Relaxed structures from a DFT study of CH2C(O)NC adsorbed on Ni(111)

They can include metastable forms and reference structures, such as a clean host or a free molecule. Learned potentials proposed many of the starting structures, and made any amorphous part.

A slab (C3H2NNi64O, net moment 38.4 μB), relaxed in rev-vdW-DF2 with the first 32 atoms held:
71
Lattice="9.8909 0 0 -4.9455 8.5658 0 0 0 22.5" pbc="T T F"
Ni 0 0 6
Ni 2.473 0 6
Ni 4.946 0 6
Ni 7.418 0 6
Ni -1.236 2.141 6
Ni 1.236 2.141 6
Ni 3.709 2.141 6
Ni 6.182 2.141 6
Ni -2.473 4.283 6
Ni 0 4.283 6
Ni 2.473 4.283 6
Ni 4.946 4.283 6
Ni -3.709 6.424 6
Ni -1.236 6.424 6
Ni 1.236 6.424 6
Ni 3.709 6.424 6
Ni 0 1.428 8.019
Ni 2.473 1.428 8.019
Ni 4.946 1.428 8.019
Ni 7.418 1.428 8.019
Ni -1.236 3.569 8.019
Ni 1.236 3.569 8.019
Ni 3.709 3.569 8.019
Ni 6.182 3.569 8.019
Ni -2.473 5.71 8.019
Ni 0 5.71 8.019
Ni 2.473 5.71 8.019
Ni 4.946 5.71 8.019
Ni -3.709 7.852 8.019
Ni -1.236 7.852 8.019
Ni 1.236 7.852 8.019
Ni 3.709 7.852 8.019
Ni 1.238 0.705 10.017
Ni 3.714 0.71 10.017
Ni 6.188 0.714 10.027
Ni 8.662 0.711 10.026
Ni 2.472 2.849 10.01
Ni 0.006 2.869 10.045
Ni 4.949 2.872 10.049
Ni 7.423 2.855 10.026
Ni 3.71 4.995 10.018
Ni 6.181 4.989 10.043
Ni -2.466 7.125 10.021
Ni 0.016 7.128 10.04
Ni 4.95 7.13 10.02
Ni -1.22 4.984 10.056
Ni 1.227 5 10.063
Ni 2.479 7.124 10.056
Ni 4.937 0.027 12.012
Ni 7.435 0.029 12.018
Ni 1.221 2.081 12
Ni 3.721 2.096 12.008
Ni 6.187 2.149 12.029
Ni 8.649 2.133 12.026
Ni 2.442 4.183 11.998
Ni 7.415 4.274 12.029
Ni -3.677 6.438 12.022
Ni -1.252 6.429 12.008
Ni -4.94 8.559 12.022
Ni -2.47 8.557 12.019
Ni 3.75 6.442 12.086
Ni 1.217 6.505 12.099
Ni -0.026 4.243 12.201
Ni 4.964 4.287 12.166
C 3.657 5.013 13.28
N 2.721 4.553 14.052
C 1.422 5.15 14.112
O 1.303 6.423 14.059
C 0.29 4.253 14.202
H 0.512 3.248 14.574
H -0.611 4.711 14.624

A slab (C3H2NNi64O, net moment 38.5 μB), relaxed in rev-vdW-DF2 with the first 32 atoms held:
71
Lattice="9.8909 0 0 -4.9455 8.5658 0 0 0 22.5" pbc="T T F"
Ni 0 0 6
Ni 2.473 0 6
Ni 4.946 0 6
Ni 7.418 0 6
Ni -1.236 2.141 6
Ni 1.236 2.141 6
Ni 3.709 2.141 6
Ni 6.182 2.141 6
Ni -2.473 4.283 6
Ni 0 4.283 6
Ni 2.473 4.283 6
Ni 4.946 4.283 6
Ni -3.709 6.424 6
Ni -1.236 6.424 6
Ni 1.236 6.424 6
Ni 3.709 6.424 6
Ni 0 1.428 8.019
Ni 2.473 1.428 8.019
Ni 4.946 1.428 8.019
Ni 7.418 1.428 8.019
Ni -1.236 3.569 8.019
Ni 1.236 3.569 8.019
Ni 3.709 3.569 8.019
Ni 6.182 3.569 8.019
Ni -2.473 5.71 8.019
Ni 0 5.71 8.019
Ni 2.473 5.71 8.019
Ni 4.946 5.71 8.019
Ni -3.709 7.852 8.019
Ni -1.236 7.852 8.019
Ni 1.236 7.852 8.019
Ni 3.709 7.852 8.019
Ni 1.253 0.702 10.037
Ni 8.66 0.717 10.027
Ni 0.006 2.846 10.022
Ni 2.479 2.846 10.025
Ni 4.95 2.846 10.026
Ni -1.235 4.987 10.021
Ni 1.238 4.999 10.024
Ni 3.717 4.996 10.027
Ni 6.19 4.99 10.024
Ni -2.469 7.14 10.037
Ni 0.01 7.149 10.036
Ni 2.484 7.143 10.021
Ni 4.958 7.138 10.027
Ni 3.713 0.689 10.074
Ni 6.17 0.71 10.065
Ni 7.423 2.87 10.052
Ni 7.446 0.005 12.022
Ni 9.875 0.002 12.02
Ni 1.231 2.143 12.021
Ni -1.239 2.154 12.028
Ni 3.712 2.164 12.011
Ni 6.198 2.158 12.03
Ni 0.038 4.243 12.008
Ni 2.478 4.278 12.024
Ni 4.915 4.263 12.023
Ni -1.121 6.398 11.986
Ni 1.299 6.413 12.012
Ni 3.707 6.423 12.022
Ni 2.41 0.025 12.147
Ni 6.13 6.392 12.058
Ni 4.989 0.019 12.174
Ni 7.402 4.29 12.181
C -2.479 5.823 13.267
N -1.63 6.458 14.011
C -1.594 7.895 14.074
O -0.427 8.447 14.066
C 2.131 0.072 14.175
H -3.705 8.101 14.512
H 2.237 1.09 14.559

A slab (C3H2NNi64O, net moment 38.6 μB), relaxed in rev-vdW-DF2 with the first 32 atoms held:
71
Lattice="9.8909 0 0 -4.9455 8.5658 0 0 0 22.5" pbc="T T F"
Ni 0 0 6
Ni 2.473 0 6
Ni 4.946 0 6
Ni 7.418 0 6
Ni -1.236 2.141 6
Ni 1.236 2.141 6
Ni 3.709 2.141 6
Ni 6.182 2.141 6
Ni -2.473 4.283 6
Ni 0 4.283 6
Ni 2.473 4.283 6
Ni 4.946 4.283 6
Ni -3.709 6.424 6
Ni -1.236 6.424 6
Ni 1.236 6.424 6
Ni 3.709 6.424 6
Ni 0 1.428 8.019
Ni 2.473 1.428 8.019
Ni 4.946 1.428 8.019
Ni 7.418 1.428 8.019
Ni -1.236 3.569 8.019
Ni 1.236 3.569 8.019
Ni 3.709 3.569 8.019
Ni 6.182 3.569 8.019
Ni -2.473 5.71 8.019
Ni 0 5.71 8.019
Ni 2.473 5.71 8.019
Ni 4.946 5.71 8.019
Ni -3.709 7.852 8.019
Ni -1.236 7.852 8.019
Ni 1.236 7.852 8.019
Ni 3.709 7.852 8.019
Ni 1.241 0.727 10.041
Ni 3.717 0.707 10.029
Ni 6.187 0.706 10.028
Ni 2.472 2.855 10.043
Ni 4.947 2.852 10.028
Ni -1.241 4.993 10.01
Ni 1.242 4.991 10.01
Ni 3.714 4.996 10.013
Ni 6.182 4.993 10.018
Ni -2.47 7.144 10.021
Ni 2.47 7.126 10.044
Ni 4.944 7.142 10.021
Ni 8.656 0.723 10.058
Ni 0.011 2.837 10.059
Ni 7.442 2.841 10.062
Ni 0.021 7.121 10.055
Ni 3.74 2.129 12.026
Ni 6.164 2.123 12.023
Ni -0.101 4.306 11.978
Ni 4.955 4.278 12.021
Ni 7.365 4.292 12.011
Ni 3.746 6.43 12.019
Ni 6.181 6.421 12.02
Ni -1.271 6.451 12.01
Ni -2.459 8.548 12.025
Ni 0.012 8.545 12.033
Ni 2.457 8.537 12.028
Ni 4.95 8.537 12.007
Ni 1.309 2.102 12.146
Ni 2.528 4.291 12.051
Ni 8.618 2.11 12.168
Ni 1.254 6.399 12.185
C 1.247 4.857 13.267
N 0.415 4.209 14.017
O -0.776 2.213 14.053
C 0.387 2.773 14.071
C 1.612 2.037 14.173
H 2.5 2.576 14.512
H 1.512 1.016 14.551

A slab (C3H2NNi64O, net moment 38.5 μB), relaxed in rev-vdW-DF2 with the first 32 atoms held:
71
Lattice="9.8909 0 0 -4.9455 8.5658 0 0 0 22.5" pbc="T T F"
Ni 0 0 6
Ni 2.473 0 6
Ni 4.946 0 6
Ni 7.418 0 6
Ni -1.236 2.141 6
Ni 1.236 2.141 6
Ni 3.709 2.141 6
Ni 6.182 2.141 6
Ni -2.473 4.283 6
Ni 0 4.283 6
Ni 2.473 4.283 6
Ni 4.946 4.283 6
Ni -3.709 6.424 6
Ni -1.236 6.424 6
Ni 1.236 6.424 6
Ni 3.709 6.424 6
Ni 0 1.428 8.019
Ni 2.473 1.428 8.019
Ni 4.946 1.428 8.019
Ni 7.418 1.428 8.019
Ni -1.236 3.569 8.019
Ni 1.236 3.569 8.019
Ni 3.709 3.569 8.019
Ni 6.182 3.569 8.019
Ni -2.473 5.71 8.019
Ni 0 5.71 8.019
Ni 2.473 5.71 8.019
Ni 4.946 5.71 8.019
Ni -3.709 7.852 8.019
Ni -1.236 7.852 8.019
Ni 1.236 7.852 8.019
Ni 3.709 7.852 8.019
Ni 1.232 0.708 10.037
Ni 3.719 0.706 10.023
Ni 6.176 0.699 10.049
Ni 2.476 2.846 10.023
Ni 4.955 2.849 10.019
Ni 7.42 2.846 10.024
Ni -0.006 2.857 10.017
Ni -1.235 5.003 10.031
Ni 1.241 4.995 10.027
Ni 3.719 5 10.025
Ni 6.188 5.006 10.038
Ni -2.47 7.132 10.046
Ni 0.007 7.138 10.025
Ni 2.483 7.139 10.025
Ni 8.669 0.7 10.053
Ni 4.967 7.151 10.076
Ni 2.433 0.1 12.008
Ni 6.184 2.127 12.025
Ni 8.646 2.146 12.023
Ni 1.217 2.196 12.002
Ni 3.729 2.178 12.007
Ni -2.451 4.254 12.011
Ni 0.01 4.279 12.024
Ni 2.482 4.281 12.025
Ni 4.945 4.253 12.012
Ni 1.279 6.399 12.024
Ni 3.696 6.411 12.014
Ni 2.477 8.562 12.027
Ni 6.173 6.344 12.098
Ni -1.177 6.392 12.082
Ni -0.024 0.041 12.2
Ni 0.03 8.544 12.156
C -1.268 7.818 13.272
N -2.208 8.29 14.033
O -3.622 6.415 14.061
C -3.505 7.688 14.105
C 0.31 0.02 14.2
H 0.535 1.024 14.572
H 4.354 8.129 14.622

A slab (C3H2NNi64O, net moment 38.6 μB), relaxed in rev-vdW-DF2 with the first 32 atoms held:
71
Lattice="9.8909 0 0 -4.9455 8.5658 0 0 0 22.5" pbc="T T F"
Ni 0 0 6
Ni 2.473 0 6
Ni 4.946 0 6
Ni 7.418 0 6
Ni -1.236 2.141 6
Ni 1.236 2.141 6
Ni 3.709 2.141 6
Ni 6.182 2.141 6
Ni -2.473 4.283 6
Ni 0 4.283 6
Ni 2.473 4.283 6
Ni 4.946 4.283 6
Ni -3.709 6.424 6
Ni -1.236 6.424 6
Ni 1.236 6.424 6
Ni 3.709 6.424 6
Ni 0 1.428 8.019
Ni 2.473 1.428 8.019
Ni 4.946 1.428 8.019
Ni 7.418 1.428 8.019
Ni -1.236 3.569 8.019
Ni 1.236 3.569 8.019
Ni 3.709 3.569 8.019
Ni 6.182 3.569 8.019
Ni -2.473 5.71 8.019
Ni 0 5.71 8.019
Ni 2.473 5.71 8.019
Ni 4.946 5.71 8.019
Ni -3.709 7.852 8.019
Ni -1.236 7.852 8.019
Ni 1.236 7.852 8.019
Ni 3.709 7.852 8.019
Ni 1.257 0.708 10.034
Ni 6.188 0.719 10.024
Ni 8.664 0.716 10.013
Ni 2.483 2.843 10.035
Ni -0.007 2.859 10.012
Ni -1.241 5.012 10.048
Ni 1.237 4.984 10.02
Ni 3.71 4.987 10.023
Ni 6.185 4.994 10.027
Ni -2.459 7.146 10.041
Ni 0.005 7.141 10.043
Ni 2.475 7.133 10.019
Ni 4.957 7.135 10.027
Ni 3.728 0.723 10.062
Ni 4.942 2.841 10.054
Ni 7.395 2.845 10.061
Ni -1.23 2.139 12.018
Ni 1.183 2.165 11.996
Ni -0.008 4.273 12.02
Ni 2.455 4.298 12.029
Ni 4.959 4.311 12.009
Ni 7.415 4.271 12.029
Ni 1.296 6.361 12.012
Ni 3.73 6.415 12.022
Ni 6.168 6.408 12.026
Ni 2.556 8.531 11.993
Ni 4.938 8.564 12.014
Ni 2.405 0.041 12.08
Ni 6.2 2.127 12.115
Ni 0.14 8.459 12.067
Ni 3.633 2.243 12.153
Ni -1.235 6.368 12.155
C -1.233 7.798 13.243
O 5.426 1.157 13.691
N 3.318 0.192 14.034
C 4.131 1.358 13.973
C 3.594 2.645 14.199
H 4.292 3.442 14.465
H 2.593 2.708 14.626
